Relaxed structures: P63/mmc TlInS2(10-12) on Fd-3m Ge(100)

1 cell of TlInS2(10-12) on 4 of Ge(100), with [1-210] along [011]; the film is strained by +4.1% and −1.8% in the plane and −0.9% along its normal. The learned potential PET-MAD placed the film on the substrate, for up to three pairs of terminations. DFT then relaxed up to 6 Å on each side of the interface, with the rest of the substrate held and the rest of the film rigid, and the same atoms of each slab alone.

The interface (64 Ge, 8 H, 16 In, 32 S and 16 Tl atoms), relaxed in r2SCAN+rVV10:
136
Lattice="4.0008 0 0 0 16.0032 0 0 0 60.48" pbc="T T F"
H 1.194 2.016 6.755
H 2.812 2.007 6.76
H 1.194 6.016 6.755
H 2.812 6.008 6.76
H 1.194 10.017 6.755
H 2.812 10.009 6.76
H 1.194 14.018 6.755
H 2.812 14.01 6.76
Ge 0.005 2.009 7.699
Ge 0.005 6.01 7.699
Ge 0.005 10.011 7.699
Ge 0.005 14.011 7.699
Ge 0.003 0.008 9.077
Ge 0.003 4.009 9.077
Ge 0.003 8.01 9.077
Ge 0.003 12.011 9.077
Ge 2.004 0.005 10.486
Ge 2.004 4.005 10.486
Ge 2.004 8.006 10.486
Ge 2.004 12.007 10.486
Ge 2.001 2.005 11.907
Ge 2.001 6.005 11.907
Ge 2.001 10.006 11.907
Ge 2.001 14.007 11.907
Ge 0 2 13.323
Ge 0 6.001 13.323
Ge 0 10.002 13.323
Ge 0 14.003 13.323
Ge 0 0 14.738
Ge 0 4.001 14.738
Ge 0 8.002 14.738
Ge 0 12.002 14.738
Ge 2 0 16.153
Ge 2 4.001 16.153
Ge 2 8.002 16.153
Ge 2 12.002 16.153
Ge 2 2 17.567
Ge 2 6.001 17.567
Ge 2 10.002 17.567
Ge 2 14.003 17.567
Ge 0 2 18.982
Ge 0 6.001 18.982
Ge 0 10.002 18.982
Ge 0 14.003 18.982
Ge 0 0 20.396
Ge 0 4.001 20.396
Ge 0 8.002 20.396
Ge 0 12.002 20.396
Ge 2 0 21.811
Ge 2 4.001 21.811
Ge 2 8.002 21.811
Ge 2 12.002 21.811
Ge 2 2 23.225
Ge 2 6.001 23.225
Ge 2 10.002 23.225
Ge 2 14.003 23.225
Ge 0.013 5.897 24.643
Ge 3.986 10.006 24.627
Ge 3.992 14.037 24.647
Ge 0.021 2.048 24.674
Ge 3.962 7.941 25.936
Ge 3.893 12.013 26.037
Ge 3.94 0.052 26.07
Ge 0.183 3.982 26.243
Ge 1.943 7.775 27.313
Ge 1.879 12.165 27.469
Ge 1.932 15.99 27.513
Ge 2.233 4.076 27.784
Ge 1.982 9.917 28.408
Ge 2.871 14.048 28.78
Ge 2.653 1.855 29.025
Ge 1.319 6.148 29.071
S 3.976 9.663 29.693
S 1.832 14.658 30.825
In 3.892 0.343 30.954
Tl 3.975 12.132 31.098
Tl 3.638 4.497 31.222
In 2.106 7.836 31.21
S 1.597 2.258 31.285
S 1.994 10.19 32.528
S 0.055 7.18 32.821
S 3.907 15.925 33.552
Tl 1.973 13.325 33.711
In 1.941 1.554 34.111
In 3.988 9.454 34.111
S 3.975 3.264 34.482
Tl 2.011 5.663 34.623
S 3.973 11.644 35.518
S 1.974 8.643 35.701
Tl 3.971 14.602 36.637
S 1.973 1.079 36.691
In 3.974 2.811 37.111
In 1.973 10.812 37.112
S 1.976 4.538 37.533
Tl 3.975 7.033 37.595
S 1.972 12.979 38.527
S 3.974 9.979 38.71
Tl 1.971 15.937 39.646
S 3.973 2.415 39.7
In 1.974 4.147 40.12
In 3.974 12.148 40.121
S 3.977 5.874 40.542
Tl 1.975 8.368 40.604
S 3.973 14.315 41.536
S 1.974 11.314 41.719
Tl 3.971 1.27 42.655
S 1.973 3.751 42.709
In 3.974 5.482 43.129
In 1.973 13.484 43.13
S 1.976 7.21 43.551
Tl 3.975 9.704 43.613
S 1.972 15.651 44.545
S 3.974 12.65 44.728
Tl 1.971 2.606 45.664
S 3.973 5.086 45.718
In 1.974 6.818 46.138
In 3.974 14.819 46.139
S 3.977 8.545 46.56
Tl 1.975 11.04 46.622
S 3.973 0.983 47.554
S 1.974 13.986 47.737
Tl 3.976 3.882 48.7
S 1.974 6.416 48.785
In 1.974 0.167 49.135
In 3.978 8.135 49.144
S 1.979 9.908 49.427
Tl 3.98 12.4 49.691
S 1.976 2.372 50.505
S 3.97 15.246 50.752
S 3.97 7.868 51.748
Tl 1.974 5.602 51.811
In 1.984 9.816 51.944
In 3.947 1.369 52.158
S 3.987 11.211 52.667
Tl 1.967 14.14 52.98
S 1.941 1.091 53.695

The strained slab of P63/mmc TlInS2(10-12) alone (16 In, 32 S and 16 Tl atoms), relaxed in r2SCAN+rVV10:
64
Lattice="4.0008 0 0 0 16.0032 0 0 0 38.4" pbc="T T F"
S 0.474 8.572 7.124
Tl 0.305 11.525 7.882
S 2.361 14.422 8.142
In 2.431 8.313 8.617
In 0.336 15.751 8.888
S 1.754 1.859 9.076
Tl 3.81 3.987 9.115
S 2.147 10.406 10.071
S 3.91 7.229 10.368
Tl 2.056 13.229 11.19
S 3.99 15.724 11.39
In 1.947 1.505 11.678
In 0.034 9.442 11.707
S 3.915 3.223 12.05
Tl 1.938 5.741 12.13
S 3.987 11.648 13.103
S 1.988 8.647 13.286
Tl 3.986 14.606 14.222
S 1.987 1.083 14.276
In 3.989 2.815 14.696
In 1.988 10.817 14.697
S 1.991 4.543 15.118
Tl 3.99 7.037 15.18
S 1.987 12.983 16.112
S 3.989 9.983 16.295
Tl 1.986 15.942 17.231
S 3.988 2.419 17.285
In 1.988 4.151 17.705
In 3.988 12.152 17.706
S 3.991 5.878 18.127
Tl 1.989 8.373 18.189
S 3.987 14.319 19.121
S 1.988 11.318 19.304
Tl 3.986 1.274 20.24
S 1.987 3.755 20.294
In 3.989 5.487 20.714
In 1.988 13.488 20.715
S 1.991 7.214 21.137
Tl 3.99 9.708 21.198
S 1.987 15.655 22.131
S 3.989 12.654 22.313
Tl 1.986 2.61 23.249
S 3.988 5.09 23.303
In 1.988 6.822 23.723
In 3.988 14.823 23.724
S 3.991 8.55 24.146
Tl 1.989 11.044 24.207
S 3.987 0.987 25.14
S 1.988 13.99 25.322
Tl 3.991 3.886 26.285
S 1.989 6.42 26.371
In 1.988 0.171 26.72
In 3.992 8.139 26.729
S 1.993 9.912 27.012
Tl 3.994 12.404 27.277
S 1.991 2.376 28.091
S 3.985 15.25 28.338
S 3.985 7.872 29.333
Tl 1.989 5.606 29.396
In 1.998 9.82 29.529
In 3.962 1.373 29.743
S 0.001 11.215 30.252
Tl 1.981 14.144 30.566
S 1.956 1.095 31.281
